Relaxed point defects in Ca2SeS (R-3m)

Each is one defect in a periodic cell, named by the atoms that it adds and removes. Nearby atoms may have rearranged, and its site needn't be the most stable one. Unless it was free, the lattice is the bulk crystal's, which may come from another functional.

One interstitial Se atom (Ca24S12Se13, charge -2), loosely relaxed in r2SCAN+rVV10:
49
Lattice="-8.1867 2.3633 -6.6908 -2.0467 -8.2715 -6.6908 -10.2333 1.1816 6.6908" pbc="T T T"
S -9.853 -3.688 -9.918
Ca -6.142 -5.913 -8.507
Ca -10.207 -5.91 -8.448
Ca -8.098 -2.347 -8.437
Ca -12.155 -2.34 -8.166
Se -12.271 -4.762 -6.689
Se -8.197 -4.752 -6.71
Se -16.371 -4.692 -6.672
Se -10.131 -1.111 -6.655
Ca -6.273 -3.427 -5.108
Ca -8.292 -7.15 -5.019
Ca -4.11 -7.128 -5.004
Ca -18.367 -3.522 -4.976
Ca -14.308 -3.515 -4.984
Ca -10.204 -3.544 -4.976
Ca -12.272 0.054 -4.982
Ca -8.142 0.061 -4.964
Se -4.308 -4.708 -4.013
S -10.312 -5.895 -3.408
S -14.264 -5.841 -3.432
S -16.331 -2.335 -3.419
S -12.221 -2.311 -3.444
S -8.194 -2.327 -3.364
S -14.379 1.109 -3.406
S -10.225 1.177 -3.353
S -6.156 1.202 -3.379
S -6.682 -6.268 -3.21
S -3.974 -1.821 -3.218
Ca -12.257 -4.691 -1.818
Ca -14.309 -1.164 -1.821
Ca -10.246 -1.183 -1.769
Ca -6.103 -1.137 -1.766
Ca -16.327 2.418 -1.779
Ca -8.23 -4.731 -1.75
Ca -1.976 -1.054 -1.714
Ca -12.334 2.298 -1.723
Se -14.317 -3.525 -0.402
Se -8.234 -0.028 -0.057
Se -16.33 0.09 -0.056
Se -12.214 -7.038 -0.019
Se -10.259 -3.516 -0.029
Se -6.141 -3.51 -0.019
Se -12.285 -0.03 -0.03
Se -4.112 0.037 0.005
Ca -8.214 -2.37 1.694
Ca -10.257 1.163 1.7
Ca -14.291 1.28 1.701
Ca -12.315 -2.341 1.772
S -10.197 -1.149 3.345

One Ca vacancy (Ca49S25Se25, charge -2), relaxed in r2SCAN+rVV10:
99
Lattice="-10.2333 -5.9082 6.6908 0 11.8164 6.6908 -10.2333 5.9082 -6.6908" pbc="T T T"
S -12.375 4.672 -3.42
S -8.087 4.67 -3.419
S -10.233 8.386 -3.419
Ca -16.365 2.368 -1.733
Ca -12.246 2.444 -1.726
Ca -8.217 2.441 -1.727
Ca -4.097 2.368 -1.73
Ca -14.24 5.898 -1.726
Ca -6.222 5.9 -1.727
Ca -12.229 9.389 -1.727
Ca -8.236 9.387 -1.727
Ca -10.232 12.993 -1.73
Se -16.376 0.013 -0.005
Se -12.286 0.004 -0.002
Se -8.176 0.004 0
Se -4.088 0.012 -0.005
Se -18.41 3.538 -0.005
Se -14.336 3.54 0.012
Se -6.129 3.542 0.011
Se -2.052 3.539 -0.005
Se -4.089 7.082 0
Se -14.318 10.643 0
Se -10.231 10.646 0.011
Se -6.146 10.642 0
Se -12.268 14.179 -0.005
Se -8.195 14.179 -0.005
Se -10.229 3.499 0.05
Se -12.319 7.117 0.05
Se -8.143 7.115 0.051
Ca -14.333 1.184 1.737
Ca -10.231 1.191 1.73
Ca -6.129 1.186 1.736
Ca -16.375 4.721 1.738
Ca -12.249 4.745 1.679
Ca -8.214 4.746 1.682
Ca -4.088 4.719 1.738
Ca -10.23 8.238 1.682
Ca -14.318 8.269 1.73
Ca -6.145 8.269 1.73
Ca -12.272 11.824 1.736
Ca -8.191 11.825 1.738
Ca -18.46 1.159 1.814
Ca -2.004 1.159 1.812
Ca -10.231 15.411 1.813
S -14.308 -1.179 3.346
S -10.232 -1.187 3.349
S -6.154 -1.177 3.344
S -18.409 5.923 3.346
S -2.054 5.924 3.344
S -16.377 9.458 3.349
S -14.33 12.985 3.344
S -6.13 12.985 3.344
S -16.367 2.367 3.357
S -12.286 2.362 3.358
S -8.175 2.362 3.358
S -4.095 2.365 3.358
S -14.331 5.904 3.358
S -10.233 5.909 3.363
S -6.13 5.905 3.359
S -12.276 9.464 3.358
S -8.184 9.465 3.359
S -4.087 9.457 3.35
S -10.233 12.996 3.358
Ca -10.23 3.547 4.947
Ca -12.278 7.092 4.947
Ca -8.185 7.091 4.946
Ca -10.231 -3.538 4.971
Ca -12.282 -0.003 4.964
Ca -8.181 -0.003 4.963
Ca -14.328 3.545 4.964
Ca -6.134 3.546 4.963
Ca -16.377 7.09 4.964
Ca -4.085 7.089 4.965
Ca -18.414 10.634 4.971
Ca -14.327 10.642 4.963
Ca -10.23 10.641 4.963
Ca -6.136 10.643 4.964
Ca -2.049 10.634 4.971
Se -10.231 -5.906 6.688
Se -10.232 1.2 6.686
Se -6.14 1.175 6.688
Se -12.272 4.732 6.69
Se -8.19 4.732 6.691
Se -14.311 8.264 6.686
Se -10.231 8.267 6.691
Se -6.152 8.265 6.685
Ca -10.231 -1.168 8.412
Ca -12.286 2.365 8.422
Ca -8.178 2.363 8.422
Ca -14.329 5.903 8.422
Ca -10.231 5.91 8.425
Ca -6.134 5.904 8.422
Ca -16.36 9.449 8.412
Ca -4.102 9.449 8.412
Ca -12.276 9.461 8.422
Ca -8.187 9.461 8.422
S -10.231 3.55 10.037
S -12.275 7.09 10.037
S -8.188 7.09 10.036
